Relaxed surfaces of Pr2IrAg (P4/mmm)

Miller indices refer to the conventional cell with roughly a = 3.6 Å, c = 7.2 Å. A slab's termination, or an adsorbate's site, needn't be the most stable one. Unless it was free, the lattice is the bulk crystal's, which may come from another functional.

A (001) slab (1 Ag, 1 Ir and 2 Pr atoms), relaxed in RPBE with the first 2 atoms held:
4
Lattice="3.6604 0 0 0 3.6604 0 0 0 21.1572" pbc="T T F"
Pr 1.83 1.83 6.633
Ir 0 0 8.26
Pr 1.83 1.83 10.077
Ag 0 0 12.161

A (001) slab (1 Ag, 1 Ir and 2 Pr atoms), relaxed in RPBE with the first 2 atoms held:
4
Lattice="3.6604 0 0 0 3.6604 0 0 0 21.1572" pbc="T T F"
Ag 0 0 6.585
Pr 1.83 1.83 8.668
Ir 0 0 10.521
Pr 1.83 1.83 12.088

A (001) slab with H added as an adsorbate (2 Ag, 1 H, 2 Ir and 4 Pr atoms), relaxed in RPBE with the first 4 atoms held:
9
Lattice="3.6604 3.6604 0 -3.6604 3.6604 0 0 0 21.1572" pbc="T T F"
Ag 0 0 6.585
Ag 0 3.66 6.585
Pr -1.83 1.83 8.668
Pr 1.83 1.83 8.668
Ir 0 3.66 10.417
Ir 0 0 10.698
Pr -1.83 1.83 12.123
Pr 1.83 1.83 12.123
H 0 0 12.507

A (001) slab with H added as an adsorbate (2 Ag, 1 H, 2 Ir and 4 Pr atoms), relaxed in RPBE with the first 4 atoms held:
9
Lattice="3.6604 3.6604 0 -3.6604 3.6604 0 0 0 21.1572" pbc="T T F"
Ag 0 0 6.585
Ag 0 3.66 6.585
Pr -1.83 1.83 8.668
Pr 1.83 1.83 8.668
Ir -3.563 3.66 10.473
Ir -0.098 3.66 10.473
Pr -1.83 1.925 12.136
Pr -1.83 5.396 12.136
H -1.83 3.66 13.735

A (001) slab with H added as an adsorbate (2 Ag, 1 H, 2 Ir and 4 Pr atoms), relaxed in RPBE with the first 4 atoms held:
9
Lattice="3.6604 3.6604 0 -3.6604 3.6604 0 0 0 21.1572" pbc="T T F"
Ag 0 0 6.585
Ag 0 3.66 6.585
Pr -1.83 1.83 8.668
Pr 1.83 1.83 8.668
Ir 0 0 10.504
Ir 0 3.66 10.504
Pr 1.83 1.83 12.047
Pr -1.83 1.83 12.144
H 1.83 1.83 14.227

A (001) slab (2 Ag, 2 Ir and 4 Pr atoms), relaxed in RPBE with the first 4 atoms held:
8
Lattice="3.6604 3.6604 0 -3.6604 3.6604 0 0 0 21.1572" pbc="T T F"
Ag 0 0 6.585
Ag 0 3.66 6.585
Pr -1.83 1.83 8.668
Pr 1.83 1.83 8.668
Ir 0 3.66 10.398
Ir 0 0 10.626
Pr -1.83 1.83 12.081
Pr 1.83 1.83 12.081
